Relaxed structures from a DFT study of interstitial Cl inside the layer in free-standing monolayer BiOCl

They can include metastable forms and reference structures, such as a clean host or a free molecule. Learned potentials proposed many of the starting structures, and made any amorphous part.

A slab (Bi50Cl51O50, charge -1), relaxed in HSE06:
151
Lattice="19.2772 0 0 0 19.2772 0 0 0 21" pbc="T T F"
Cl 17.326 17.349 6.678
Cl 15.386 0.019 8.841
Cl 19.265 0.008 8.84
Cl 15.387 15.403 8.841
Cl 19.265 15.414 8.84
Cl 3.901 0.03 8.948
Cl 11.484 0.031 8.947
Cl 0.013 3.918 8.948
Cl 15.373 3.92 8.948
Cl 0.013 11.504 8.948
Cl 15.374 11.502 8.948
Cl 3.901 15.392 8.948
Cl 11.484 15.391 8.947
Cl 7.693 0.001 8.972
Cl 3.861 3.878 8.961
Cl 7.693 3.865 8.97
Cl 11.526 3.881 8.961
Cl 3.846 7.711 8.97
Cl 7.693 7.711 8.973
Cl 11.541 7.711 8.97
Cl 15.406 7.711 8.973
Cl 19.261 7.711 8.973
Cl 3.862 11.544 8.961
Cl 11.526 11.542 8.961
Cl 7.693 11.558 8.97
Cl 7.693 15.421 8.972
Bi 17.328 17.349 9.13
Bi 5.774 1.923 10.381
Bi 9.616 1.923 10.381
Bi 1.956 1.972 10.377
Bi 13.437 1.97 10.375
Bi 17.334 1.954 10.387
Bi 1.907 5.791 10.382
Bi 5.769 5.785 10.388
Bi 9.62 5.785 10.388
Bi 13.482 5.79 10.381
Bi 17.333 5.784 10.384
Bi 1.907 9.631 10.382
Bi 5.769 9.637 10.388
Bi 9.62 9.637 10.388
Bi 13.482 9.632 10.381
Bi 17.333 9.639 10.384
Bi 1.956 13.45 10.377
Bi 5.774 13.499 10.381
Bi 9.616 13.499 10.381
Bi 13.437 13.452 10.375
Bi 17.334 13.468 10.387
Bi 1.938 17.35 10.388
Bi 5.767 17.35 10.383
Bi 9.623 17.35 10.382
Bi 13.453 17.35 10.386
O 1.942 0.032 11.58
O 5.767 0.002 11.636
O 9.622 0.003 11.636
O 13.446 0.031 11.578
O 17.333 0.121 11.599
O 7.694 1.928 11.647
O 0.015 1.959 11.579
O 3.85 1.952 11.631
O 11.538 1.952 11.63
O 15.373 1.959 11.58
O 1.935 3.867 11.631
O 5.777 3.865 11.643
O 9.612 3.865 11.642
O 13.453 3.867 11.63
O 17.333 3.851 11.639
O 3.847 5.794 11.643
O 7.694 5.789 11.649
O 11.541 5.794 11.642
O 15.403 5.784 11.637
O 19.263 5.783 11.637
O 1.911 7.711 11.647
O 5.772 7.711 11.649
O 9.616 7.711 11.649
O 13.478 7.711 11.647
O 17.333 7.711 11.639
O 3.848 9.628 11.643
O 7.694 9.633 11.649
O 11.541 9.628 11.642
O 15.403 9.638 11.637
O 19.263 9.639 11.637
O 1.935 11.555 11.631
O 5.777 11.557 11.643
O 9.612 11.557 11.642
O 13.453 11.555 11.63
O 17.333 11.571 11.639
O 0.015 13.464 11.579
O 3.85 13.47 11.631
O 7.694 13.494 11.647
O 11.538 13.47 11.63
O 15.373 13.463 11.58
O 17.333 15.301 11.599
O 1.941 15.39 11.58
O 5.767 15.42 11.636
O 9.621 15.42 11.636
O 13.446 15.391 11.578
O 0.105 17.35 11.6
O 3.834 17.35 11.639
O 7.694 17.35 11.638
O 11.554 17.35 11.637
O 15.286 17.35 11.597
Bi 15.468 15.483 12.763
Bi 19.202 15.483 12.764
Bi 15.468 19.217 12.763
Bi 19.202 19.217 12.764
Bi 3.813 0.005 12.896
Bi 7.695 -0.001 12.893
Bi 11.578 0.004 12.894
Bi 15.401 3.829 12.896
Bi 19.265 3.829 12.896
Bi 3.849 3.866 12.906
Bi 7.695 3.858 12.898
Bi 11.541 3.865 12.905
Bi 3.842 7.711 12.899
Bi 7.695 7.711 12.904
Bi 11.546 7.711 12.898
Bi 15.405 7.711 12.894
Bi 19.259 7.711 12.895
Bi 3.849 11.556 12.906
Bi 7.695 11.564 12.898
Bi 11.541 11.558 12.905
Bi 15.401 11.594 12.896
Bi 19.265 11.593 12.896
Bi 3.813 15.418 12.896
Bi 7.695 15.423 12.893
Bi 11.578 15.418 12.894
Cl 17.33 17.35 14.236
Cl 5.765 1.931 14.306
Cl 9.622 1.932 14.306
Cl 1.941 1.958 14.279
Cl 13.445 1.958 14.278
Cl 17.33 2.004 14.299
Cl 1.914 5.782 14.307
Cl 5.769 5.786 14.322
Cl 9.619 5.787 14.322
Cl 13.474 5.783 14.306
Cl 17.333 5.778 14.294
Cl 1.914 9.641 14.307
Cl 5.769 9.636 14.323
Cl 9.619 9.635 14.322
Cl 13.474 9.64 14.306
Cl 17.333 9.644 14.294
Cl 17.33 13.418 14.299
Cl 1.941 13.464 14.279
Cl 5.765 13.491 14.306
Cl 9.622 13.49 14.306
Cl 13.445 13.464 14.278
Cl 1.988 17.35 14.299
Cl 5.762 17.35 14.293
Cl 9.625 17.349 14.293
Cl 13.398 17.35 14.297

A slab (Bi50Cl51O50, charge -1), relaxed in HSE06:
151
Lattice="19.2772 0 0 0 19.2772 0 0 0 21" pbc="T T F"
Bi 17.105 17.724 7.22
Cl 15.093 0.162 7.283
Cl 19.026 0.364 7.414
Cl 0.001 3.976 7.939
Cl 15.362 4.007 7.914
Cl 15.332 15.326 7.932
Cl 11.463 0.016 8
Cl 3.852 3.824 8.022
Cl 7.678 3.855 7.99
Cl 11.514 3.896 7.959
Cl 3.85 7.705 8.013
Cl 7.693 7.707 7.998
Cl 0.019 7.75 8.015
Cl 11.536 7.753 7.99
Cl 15.416 7.784 7.999
Cl 3.901 11.546 8.04
Cl 7.703 11.575 8.022
Cl 11.535 11.567 8.022
Cl 7.688 15.44 8.047
Cl 11.529 15.409 8.024
Cl 7.674 19.237 8.025
Cl 0.015 11.555 8.067
Cl 15.424 11.555 8.057
Cl 0.05 15.427 8.136
Cl 3.86 15.432 8.082
Cl 3.864 19.24 8.097
Bi 17.367 2.149 9.238
Bi 5.754 1.926 9.413
Bi 9.63 1.928 9.383
Bi 13.457 2.004 9.351
Bi 1.911 5.781 9.415
Bi 5.777 5.775 9.411
Bi 9.622 5.802 9.398
Bi 13.472 5.846 9.384
Bi 17.331 5.893 9.389
Bi 1.936 9.634 9.45
Bi 5.793 9.624 9.437
Bi 9.641 9.645 9.43
Bi 13.496 9.675 9.439
Bi 17.348 9.724 9.449
Bi 9.657 13.492 9.444
Bi 13.514 13.485 9.449
Bi 9.672 17.35 9.404
Bi 1.883 1.893 9.503
Bi 1.96 13.451 9.495
Bi 5.81 13.459 9.464
Bi 5.782 17.341 9.457
Bi 13.576 17.281 9.462
Bi 17.392 13.622 9.553
Bi 1.946 17.197 9.648
O 16.784 0.134 10.113
Cl 17.969 18.284 10.328
O 13.51 0.073 10.599
O 11.556 1.96 10.623
O 19.164 1.994 10.557
O 15.346 2.061 10.573
O 9.628 3.87 10.646
O 13.439 3.92 10.612
O 17.309 3.948 10.617
O -0.002 5.801 10.65
O 15.387 5.839 10.632
O 9.642 0.005 10.657
O 3.863 1.925 10.698
O 7.708 1.929 10.666
O 1.923 3.821 10.666
O 5.778 3.855 10.672
O 3.845 5.772 10.675
O 7.704 5.776 10.662
O 11.538 5.819 10.653
O 1.934 7.708 10.685
O 5.787 7.687 10.682
O 9.624 7.713 10.672
O 13.474 7.745 10.678
O 17.345 7.735 10.687
O 0.009 9.644 10.704
O 3.882 9.612 10.698
O 7.714 9.62 10.699
O 11.544 9.648 10.685
O 15.419 9.664 10.698
O 1.974 11.528 10.748
O 5.826 11.534 10.702
O 9.622 11.562 10.693
O 13.479 11.565 10.716
O 17.359 11.593 10.747
O 7.72 13.502 10.715
O 11.545 13.478 10.708
O 15.393 13.509 10.721
O 5.781 15.411 10.735
O 9.659 15.432 10.696
O 13.458 15.378 10.675
O 7.721 17.346 10.691
O 11.607 17.363 10.669
O 5.793 19.274 10.705
O 1.908 0.067 10.844
O 0.068 13.449 10.764
O 3.934 13.426 10.762
O 2.076 15.278 10.751
O 3.843 17.345 10.805
O 15.209 17.311 10.878
O 17.406 15.246 10.993
O 0.478 17.165 11.251
Bi 15.312 0.04 11.836
Bi 7.743 0.003 11.93
Bi 11.565 0.013 11.903
Bi 7.707 3.849 11.908
Bi 19.196 3.805 11.884
Bi 3.841 3.867 11.93
Bi 11.542 3.886 11.891
Bi 15.38 3.879 11.865
Bi 3.855 7.686 11.944
Bi 7.708 7.699 11.938
Bi 11.552 7.723 11.933
Bi 15.408 7.733 11.934
Bi 19.274 7.678 11.942
Bi 11.586 15.424 11.946
Bi 3.951 0.022 12.004
Bi 0.014 11.514 11.998
Bi 3.884 11.512 11.995
Bi 7.729 11.547 11.959
Bi 11.566 11.574 11.967
Bi 15.427 11.602 11.979
Bi 3.93 15.325 12.012
Bi 7.747 15.432 11.953
Bi 15.466 15.491 12.005
Bi 19.213 15.272 12.184
Bi 0.312 19.073 12.341
Cl 9.661 1.931 13.325
Cl 13.485 1.965 13.295
Cl 17.331 1.992 13.257
Cl 1.93 5.784 13.329
Cl 5.78 5.762 13.35
Cl 9.637 5.773 13.341
Cl 13.461 5.806 13.325
Cl 17.342 5.804 13.32
Cl 9.664 17.4 13.337
Cl 5.808 1.942 13.369
Cl 1.93 2.016 13.412
Cl 1.954 9.583 13.383
Cl 5.816 9.588 13.381
Cl 9.625 9.618 13.37
Cl 13.475 9.629 13.364
Cl 17.346 9.604 13.363
Cl 5.836 13.474 13.408
Cl 9.642 13.505 13.373
Cl 13.422 13.454 13.387
Cl 5.849 17.389 13.388
Cl 13.388 17.467 13.428
Cl 17.36 13.296 13.543
Cl 2.059 13.362 13.468
Cl 17.453 17.196 13.547
Cl 2.122 17.593 13.78

A slab (Bi50Cl51O50, net moment 1 μB), relaxed in HSE06:
151
Lattice="19.2772 0 0 0 19.2772 0 0 0 21" pbc="T T F"
Bi 17.247 17.522 7.196
Cl 15.231 19.129 7.221
Cl 19.004 0.189 7.348
Cl 11.483 0.013 8.041
Cl 0.007 3.944 7.984
Cl 7.68 3.852 8.036
Cl 11.528 3.886 8.003
Cl 15.379 3.984 7.952
Cl 7.692 7.706 8.043
Cl 11.546 7.751 8.036
Cl 15.419 7.776 8.044
Cl 15.403 15.393 7.951
Cl 3.841 3.813 8.072
Cl 0.018 7.742 8.06
Cl 3.844 7.7 8.061
Cl 0.016 11.553 8.105
Cl 3.891 11.556 8.084
Cl 7.7 11.579 8.064
Cl 11.541 11.571 8.064
Cl 15.431 11.556 8.092
Cl 3.863 15.443 8.121
Cl 7.686 15.443 8.089
Cl 11.525 15.41 8.059
Cl 0.01 15.491 8.081
Cl 3.865 19.245 8.141
Cl 7.678 19.242 8.069
Bi 17.343 2.188 9.312
Bi 5.763 1.933 9.442
Bi 9.622 1.934 9.415
Bi 13.424 2.037 9.408
Bi 5.778 5.783 9.444
Bi 9.622 5.808 9.431
Bi 13.475 5.857 9.421
Bi 17.333 5.906 9.426
Bi 9.663 17.348 9.44
Bi 1.909 5.785 9.453
Bi 1.932 9.632 9.481
Bi 5.789 9.625 9.468
Bi 9.64 9.646 9.461
Bi 13.498 9.673 9.469
Bi 17.35 9.722 9.483
Bi 1.975 13.439 9.538
Bi 5.816 13.457 9.489
Bi 9.651 13.489 9.474
Bi 13.494 13.467 9.495
Bi 5.792 17.336 9.487
Bi 13.523 17.275 9.496
Bi 1.906 1.916 9.554
Bi 17.383 13.583 9.592
Bi 1.976 17.212 9.678
O 16.732 0.118 10.093
Cl 17.943 18.307 10.361
O 13.496 0.075 10.628
O 19.163 1.982 10.607
O 15.355 2.077 10.606
O 5.802 0.002 10.737
O 9.641 0.01 10.69
O 3.87 1.932 10.738
O 7.712 1.935 10.7
O 11.557 1.969 10.658
O 1.924 3.817 10.713
O 5.779 3.86 10.71
O 9.629 3.874 10.681
O 13.434 3.914 10.65
O 17.31 3.947 10.66
O 3.845 5.77 10.714
O 7.705 5.781 10.694
O 11.541 5.821 10.689
O 15.388 5.837 10.67
O 19.274 5.799 10.69
O 1.933 7.707 10.721
O 5.784 7.689 10.716
O 9.624 7.715 10.706
O 13.477 7.745 10.711
O 17.345 7.736 10.722
O 0.01 9.646 10.741
O 3.878 9.615 10.734
O 7.711 9.621 10.73
O 11.547 9.649 10.718
O 15.419 9.666 10.733
O 5.821 11.538 10.734
O 9.621 11.561 10.726
O 13.476 11.57 10.747
O 7.719 13.501 10.746
O 11.546 13.472 10.738
O 15.394 13.504 10.745
O 9.658 15.426 10.73
O 13.445 15.373 10.704
O 7.724 17.345 10.727
O 11.595 17.362 10.713
O 1.974 11.537 10.775
O 17.36 11.595 10.78
O 3.925 13.431 10.787
O 0.065 13.457 10.786
O 2.065 15.293 10.779
O 5.782 15.409 10.768
O 3.851 17.349 10.841
O 1.93 0.066 10.884
O 15.201 17.305 10.875
O 17.4 15.251 10.993
O 0.443 17.192 11.233
Bi 11.556 0.014 11.948
Bi 15.287 0.02 11.86
Bi 19.203 3.802 11.934
Bi 7.71 3.856 11.946
Bi 11.531 3.901 11.938
Bi 15.377 3.881 11.92
Bi 3.987 0.029 12.041
Bi 7.753 0.005 11.968
Bi 3.86 3.883 11.974
Bi -0.002 7.679 11.983
Bi 3.853 7.691 11.983
Bi 7.707 7.703 11.972
Bi 11.551 7.727 11.97
Bi 15.409 7.735 11.973
Bi 0.017 11.519 12.039
Bi 3.887 11.508 12.033
Bi 7.726 11.546 11.993
Bi 11.56 11.565 12.008
Bi 15.423 11.601 12.021
Bi 3.934 15.317 12.042
Bi 7.749 15.427 11.989
Bi 11.582 15.412 11.987
Bi 15.472 15.496 12.023
Bi 19.207 15.287 12.187
Bi 0.361 19.087 12.387
Cl 9.661 1.933 13.35
Cl 13.494 1.956 13.312
Cl 17.325 1.978 13.259
Cl 13.459 5.804 13.349
Cl 17.341 5.8 13.345
Cl 5.811 1.944 13.397
Cl 1.929 5.781 13.356
Cl 5.778 5.761 13.375
Cl 9.638 5.776 13.365
Cl 1.953 9.594 13.404
Cl 5.81 9.594 13.403
Cl 9.625 9.621 13.392
Cl 13.476 9.635 13.385
Cl 17.348 9.616 13.384
Cl 5.825 13.478 13.426
Cl 9.643 13.504 13.395
Cl 13.425 13.455 13.404
Cl 5.84 17.391 13.413
Cl 9.666 17.404 13.363
Cl 13.4 17.484 13.437
Cl 1.908 1.988 13.451
Cl 17.363 13.31 13.544
Cl 2.05 13.374 13.477
Cl 17.423 17.211 13.532
Cl 2.071 17.625 13.804

A slab (Bi50Cl51O50, charge -2, net moment 1 μB), relaxed in HSE06:
151
Lattice="19.2772 0 0 0 19.2772 0 0 0 21" pbc="T T F"
Cl 17.349 17.358 6.684
Cl 0.01 0.006 8.819
Cl 15.412 0.007 8.82
Cl 0.006 15.413 8.816
Cl 15.415 15.412 8.818
Cl 3.916 0.029 8.915
Cl 7.711 0 8.941
Cl 11.505 0.029 8.915
Cl 0.03 3.915 8.915
Cl 3.878 3.878 8.929
Cl 7.711 3.864 8.937
Cl 11.544 3.878 8.929
Cl 15.392 3.915 8.915
Cl 0 7.711 8.941
Cl 3.864 7.711 8.937
Cl 7.711 7.711 8.94
Cl 11.558 7.711 8.937
Cl 15.421 7.711 8.941
Cl 0.03 11.505 8.915
Cl 3.877 11.545 8.929
Cl 11.544 11.544 8.929
Cl 15.392 11.505 8.915
Cl 7.711 11.558 8.937
Cl 3.916 15.392 8.914
Cl 7.711 15.421 8.941
Cl 11.506 15.392 8.915
Bi 17.351 17.349 9.166
Bi 5.79 1.923 10.366
Bi 9.631 1.923 10.366
Bi 1.97 1.97 10.361
Bi 13.451 1.97 10.361
Bi 17.349 1.955 10.37
Bi 1.924 5.79 10.365
Bi 5.785 5.785 10.371
Bi 9.637 5.785 10.371
Bi 13.498 5.79 10.366
Bi 17.35 5.783 10.368
Bi 1.923 9.631 10.365
Bi 5.785 9.637 10.371
Bi 9.637 9.637 10.371
Bi 13.498 9.631 10.366
Bi 17.349 9.637 10.368
Bi 1.97 13.451 10.361
Bi 5.79 13.499 10.366
Bi 9.632 13.499 10.366
Bi 13.451 13.452 10.361
Bi 17.349 13.465 10.371
Bi 1.957 17.35 10.371
Bi 5.784 17.35 10.368
Bi 9.638 17.349 10.368
Bi 13.465 17.35 10.371
O 1.959 0.03 11.562
O 5.784 0.003 11.618
O 9.638 0.003 11.619
O 13.463 0.03 11.562
O 17.349 0.114 11.574
O 7.711 1.928 11.628
O 0.03 1.958 11.562
O 3.866 1.951 11.612
O 11.556 1.952 11.613
O 15.392 1.959 11.562
O 1.952 3.866 11.612
O 5.793 3.864 11.623
O 9.629 3.864 11.623
O 13.471 3.866 11.612
O 17.35 3.851 11.621
O 0.003 5.783 11.618
O 3.864 5.793 11.623
O 7.711 5.788 11.629
O 11.558 5.793 11.623
O 15.419 5.783 11.618
O 1.928 7.711 11.628
O 5.789 7.711 11.629
O 9.633 7.711 11.629
O 13.494 7.711 11.628
O 17.35 7.711 11.621
O 0.003 9.638 11.618
O 3.864 9.629 11.623
O 7.711 9.633 11.629
O 11.558 9.629 11.623
O 15.419 9.638 11.618
O 1.951 11.556 11.612
O 5.793 11.558 11.623
O 9.629 11.558 11.624
O 13.47 11.556 11.612
O 17.35 11.57 11.622
O 0.03 13.463 11.562
O 3.866 13.471 11.612
O 7.711 13.494 11.628
O 11.556 13.471 11.613
O 15.392 13.463 11.562
O 17.349 15.307 11.573
O 1.958 15.392 11.562
O 5.784 15.419 11.618
O 9.638 15.419 11.618
O 13.463 15.392 11.562
O 0.114 17.35 11.573
O 3.852 17.35 11.621
O 7.711 17.35 11.621
O 11.57 17.35 11.622
O 15.306 17.35 11.575
Bi 15.483 15.483 12.743
Bi 19.216 15.483 12.742
Bi 15.483 19.217 12.743
Bi 19.217 19.217 12.742
Bi 3.83 0.005 12.876
Bi 7.711 0 12.874
Bi 11.592 0.005 12.876
Bi 0.005 3.829 12.876
Bi 15.417 3.829 12.876
Bi 3.865 3.865 12.885
Bi 7.711 3.859 12.877
Bi 11.557 3.865 12.885
Bi 0 7.711 12.873
Bi 3.859 7.711 12.877
Bi 7.711 7.711 12.882
Bi 11.563 7.711 12.877
Bi 15.422 7.711 12.874
Bi 0.005 11.592 12.876
Bi 3.865 11.557 12.885
Bi 7.711 11.564 12.877
Bi 11.557 11.557 12.885
Bi 15.417 11.592 12.876
Bi 3.829 15.418 12.876
Bi 7.711 15.423 12.874
Bi 11.593 15.418 12.876
Cl 17.35 17.35 14.225
Cl 5.783 1.932 14.301
Cl 9.639 1.932 14.301
Cl 1.958 1.958 14.273
Cl 13.464 1.959 14.273
Cl 17.35 2.004 14.291
Cl 1.932 5.784 14.301
Cl 5.787 5.787 14.316
Cl 9.635 5.787 14.316
Cl 13.491 5.784 14.301
Cl 17.35 5.78 14.289
Cl 1.932 9.64 14.301
Cl 5.787 9.636 14.316
Cl 9.635 9.635 14.316
Cl 13.49 9.64 14.301
Cl 17.35 9.644 14.289
Cl 17.35 13.418 14.29
Cl 1.958 13.465 14.273
Cl 5.783 13.49 14.301
Cl 9.639 13.49 14.301
Cl 13.464 13.464 14.273
Cl 2.004 17.349 14.29
Cl 5.779 17.35 14.289
Cl 9.643 17.35 14.29
Cl 13.419 17.35 14.291

A slab (Bi50Cl51O50, charge -2, net moment 1 μB), relaxed in HSE06:
151
Lattice="19.2772 0 0 0 19.2772 0 0 0 21" pbc="T T F"
Cl 15.831 17.348 6.278
Bi 16.518 17.346 8.648
Cl 15.505 0.576 8.844
Cl 15.507 14.84 8.837
Cl 3.908 0.041 9.303
Cl 7.727 0.002 9.308
Cl 11.528 0.038 9.283
Cl 0.07 0.115 9.306
Cl 0.049 3.939 9.325
Cl 3.903 3.898 9.322
Cl 7.723 3.868 9.32
Cl 11.548 3.902 9.312
Cl 15.402 4.012 9.331
Cl 3.889 7.712 9.336
Cl 7.722 7.711 9.331
Cl 11.557 7.711 9.333
Cl 15.402 11.409 9.331
Cl 0.049 11.483 9.325
Cl 3.904 11.525 9.322
Cl 11.547 11.521 9.311
Cl 7.723 11.556 9.321
Cl 0.069 15.307 9.305
Cl 3.908 15.382 9.303
Cl 7.727 15.421 9.308
Cl 11.529 15.387 9.284
Cl 0.016 7.711 9.353
Cl 15.427 7.711 9.355
Bi 1.934 1.933 10.726
Bi 5.777 1.926 10.742
Bi 9.638 1.929 10.732
Bi 13.474 1.999 10.725
Bi 13.474 13.424 10.725
Bi 1.934 13.489 10.726
Bi 5.777 13.497 10.742
Bi 9.638 13.495 10.732
Bi 1.818 17.351 10.734
Bi 5.745 17.35 10.73
Bi 9.635 17.35 10.711
Bi 13.492 17.351 10.747
Bi 17.395 1.919 10.754
Bi 1.936 5.786 10.773
Bi 5.791 5.785 10.761
Bi 9.645 5.789 10.762
Bi 13.515 5.8 10.766
Bi 17.358 5.782 10.781
Bi 1.936 9.637 10.773
Bi 5.791 9.637 10.761
Bi 9.645 9.635 10.762
Bi 13.515 9.623 10.766
Bi 17.357 9.641 10.781
Bi 17.396 13.503 10.754
O 13.494 0.036 11.891
O 15.39 1.969 11.942
O 15.39 13.454 11.942
O 13.495 15.387 11.89
O 1.944 0.037 11.958
O 17.353 0.162 12.032
O 3.88 1.945 12
O 7.719 1.92 11.996
O 0.057 1.975 11.986
O 11.566 1.955 11.981
O 1.962 3.883 12.021
O 5.805 3.858 12.006
O 9.635 3.858 12.003
O 13.475 3.881 12.003
O 17.366 3.87 12.037
O 0.022 5.792 12.032
O 3.886 5.795 12.023
O 7.72 5.785 12.025
O 11.553 5.797 12.023
O 15.426 5.795 12.028
O 1.949 7.711 12.041
O 5.806 7.712 12.024
O 9.635 7.712 12.024
O 13.496 7.711 12.046
O 17.36 7.711 12.047
O 0.023 9.631 12.031
O 3.886 9.628 12.023
O 7.72 9.639 12.025
O 11.553 9.626 12.023
O 15.426 9.628 12.028
O 1.962 11.54 12.021
O 13.475 11.542 12.003
O 5.805 11.565 12.006
O 9.635 11.566 12.003
O 17.366 11.553 12.037
O 0.056 13.447 11.985
O 3.88 13.478 12
O 7.719 13.503 11.996
O 11.566 13.469 11.981
O 17.353 15.261 12.031
O 1.944 15.386 11.958
O 5.786 15.43 11.984
O 9.653 15.426 11.974
O 3.835 17.35 11.981
O 7.718 17.35 11.969
O 11.6 17.35 11.961
O 15.288 17.351 11.995
O 5.786 19.27 11.984
O 9.653 19.274 11.974
O 0.14 17.35 12.08
Bi 15.48 15.478 13.141
Bi 15.48 19.222 13.141
Bi 11.596 0.009 13.223
Bi 3.82 15.436 13.237
Bi 7.71 15.432 13.23
Bi 11.597 15.415 13.223
Bi 19.215 15.472 13.178
Bi 19.215 19.228 13.178
Bi 3.82 19.264 13.237
Bi 7.71 19.269 13.23
Bi 0.023 3.841 13.28
Bi 3.864 3.845 13.269
Bi 15.442 3.82 13.264
Bi 7.714 3.85 13.258
Bi 11.565 3.865 13.268
Bi 0.014 7.711 13.287
Bi 3.874 7.711 13.279
Bi 7.717 7.712 13.278
Bi 11.568 7.712 13.28
Bi 15.434 7.711 13.292
Bi 0.023 11.582 13.28
Bi 3.864 11.578 13.269
Bi 7.715 11.573 13.257
Bi 11.566 11.559 13.268
Bi 15.442 11.603 13.264
Cl 9.674 17.35 14.635
Cl 17.339 17.35 14.642
Cl 5.816 1.915 14.679
Cl 9.661 1.902 14.669
Cl 13.457 1.946 14.65
Cl 1.987 1.967 14.684
Cl 17.339 2.032 14.722
Cl 1.961 5.79 14.714
Cl 5.816 5.78 14.709
Cl 9.638 5.774 14.711
Cl 13.478 5.78 14.704
Cl 17.353 5.793 14.706
Cl 1.961 9.633 14.714
Cl 5.816 9.643 14.709
Cl 9.638 9.649 14.711
Cl 13.478 9.643 14.704
Cl 17.353 9.63 14.706
Cl 17.339 13.391 14.722
Cl 1.987 13.456 14.684
Cl 5.815 13.508 14.679
Cl 9.66 13.521 14.668
Cl 13.456 13.477 14.65
Cl 2.044 17.35 14.722
Cl 13.404 17.35 14.672
Cl 5.811 17.35 14.656

A slab (Bi50Cl51O50, charge -2, net moment 1 μB), relaxed in HSE06:
151
Lattice="19.2772 0 0 0 19.2772 0 0 0 21" pbc="T T F"
Cl 15.105 0.149 7.231
Bi 17.112 17.703 7.2
Cl 19.028 0.344 7.383
Cl 11.516 3.892 7.948
Cl 0.004 3.971 7.931
Cl 15.363 4.006 7.901
Cl 15.335 15.32 7.919
Cl 11.467 0.013 7.987
Cl 3.851 3.823 8.012
Cl 7.679 3.851 7.98
Cl 0.02 7.749 8.004
Cl 3.852 7.703 8.004
Cl 7.695 7.708 7.99
Cl 11.539 7.751 7.98
Cl 15.415 7.782 7.988
Cl 3.9 11.547 8.033
Cl 7.705 11.575 8.015
Cl 11.537 11.567 8.013
Cl 15.427 11.555 8.046
Cl 7.688 15.437 8.037
Cl 11.531 15.408 8.014
Cl 7.674 19.235 8.015
Cl 0.016 11.557 8.056
Cl 0.047 15.428 8.125
Cl 3.858 15.431 8.077
Cl 3.86 19.234 8.085
Bi 17.361 2.146 9.241
Bi 5.755 1.922 9.418
Bi 9.628 1.927 9.387
Bi 13.453 2.003 9.353
Bi 1.911 5.777 9.418
Bi 5.776 5.773 9.417
Bi 9.623 5.8 9.404
Bi 13.475 5.845 9.387
Bi 17.334 5.891 9.392
Bi 5.793 9.622 9.444
Bi 9.642 9.644 9.437
Bi 13.498 9.673 9.445
Bi 9.674 17.348 9.411
Bi 1.883 1.889 9.504
Bi 1.936 9.632 9.456
Bi 17.349 9.724 9.455
Bi 1.958 13.449 9.502
Bi 5.81 13.458 9.472
Bi 9.658 13.49 9.452
Bi 13.517 13.482 9.456
Bi 5.782 17.337 9.464
Bi 13.577 17.277 9.466
Bi 17.393 13.622 9.56
Bi 1.945 17.2 9.653
O 16.773 0.119 10.091
Cl 17.962 18.276 10.32
O 13.513 0.073 10.599
O 11.561 1.958 10.622
O 19.16 1.975 10.563
O 15.356 2.058 10.568
O 9.63 3.866 10.647
O 13.445 3.912 10.611
O 17.311 3.941 10.614
O 15.391 5.834 10.632
O 9.644 0.003 10.659
O 3.861 1.923 10.699
O 7.708 1.925 10.667
O 1.917 3.815 10.668
O 5.778 3.851 10.674
O 3.845 5.767 10.677
O 7.705 5.775 10.665
O 11.542 5.814 10.654
O 19.273 5.797 10.651
O 1.933 7.705 10.688
O 5.786 7.687 10.685
O 9.626 7.711 10.675
O 13.478 7.742 10.679
O 17.346 7.734 10.688
O 0.009 9.642 10.708
O 3.88 9.611 10.703
O 7.715 9.62 10.703
O 11.549 9.646 10.69
O 15.42 9.663 10.702
O 5.822 11.535 10.708
O 9.627 11.562 10.698
O 13.481 11.565 10.721
O 7.722 13.499 10.72
O 11.549 13.478 10.713
O 15.395 13.509 10.726
O 5.782 15.409 10.741
O 9.662 15.43 10.7
O 13.462 15.378 10.678
O 7.722 17.345 10.694
O 11.613 17.362 10.671
O 5.791 19.271 10.707
O 1.911 0.065 10.846
O 1.973 11.529 10.752
O 17.362 11.594 10.751
O 0.067 13.449 10.768
O 3.929 13.429 10.766
O 2.063 15.278 10.76
O 3.84 17.34 10.809
O 15.209 17.31 10.881
O 17.408 15.248 10.997
O 0.476 17.173 11.254
Bi 15.315 0.036 11.832
Bi 7.744 0 11.929
Bi 11.569 0.012 11.902
Bi 7.708 3.847 11.909
Bi 19.199 3.801 11.88
Bi 3.843 3.864 11.929
Bi 11.544 3.884 11.89
Bi 15.384 3.876 11.862
Bi 3.853 7.684 11.945
Bi 7.708 7.696 11.938
Bi 11.555 7.721 11.933
Bi 15.411 7.731 11.934
Bi 19.274 7.677 11.941
Bi 11.59 15.422 11.946
Bi 3.949 0.021 12.004
Bi 0.014 11.514 12.001
Bi 3.884 11.511 11.997
Bi 7.73 11.547 11.961
Bi 11.568 11.571 11.97
Bi 15.427 11.601 11.981
Bi 3.929 15.325 12.014
Bi 7.75 15.43 11.956
Bi 15.471 15.49 12.008
Bi 19.226 15.274 12.18
Bi 0.303 19.085 12.333
Cl 9.663 1.931 13.338
Cl 13.491 1.962 13.305
Cl 17.33 1.986 13.273
Cl 1.927 5.777 13.343
Cl 13.465 5.798 13.338
Cl 17.341 5.796 13.333
Cl 5.805 1.943 13.382
Cl 1.92 2.013 13.429
Cl 5.781 5.758 13.364
Cl 9.638 5.769 13.355
Cl 1.955 9.579 13.4
Cl 5.815 9.587 13.397
Cl 9.628 9.615 13.386
Cl 13.476 9.624 13.381
Cl 17.348 9.6 13.381
Cl 5.836 13.474 13.425
Cl 9.643 13.503 13.39
Cl 13.425 13.454 13.405
Cl 5.843 17.385 13.405
Cl 9.666 17.399 13.352
Cl 13.395 17.477 13.445
Cl 2.059 13.362 13.489
Cl 17.361 13.298 13.561
Cl 17.45 17.211 13.557
Cl 2.101 17.612 13.8
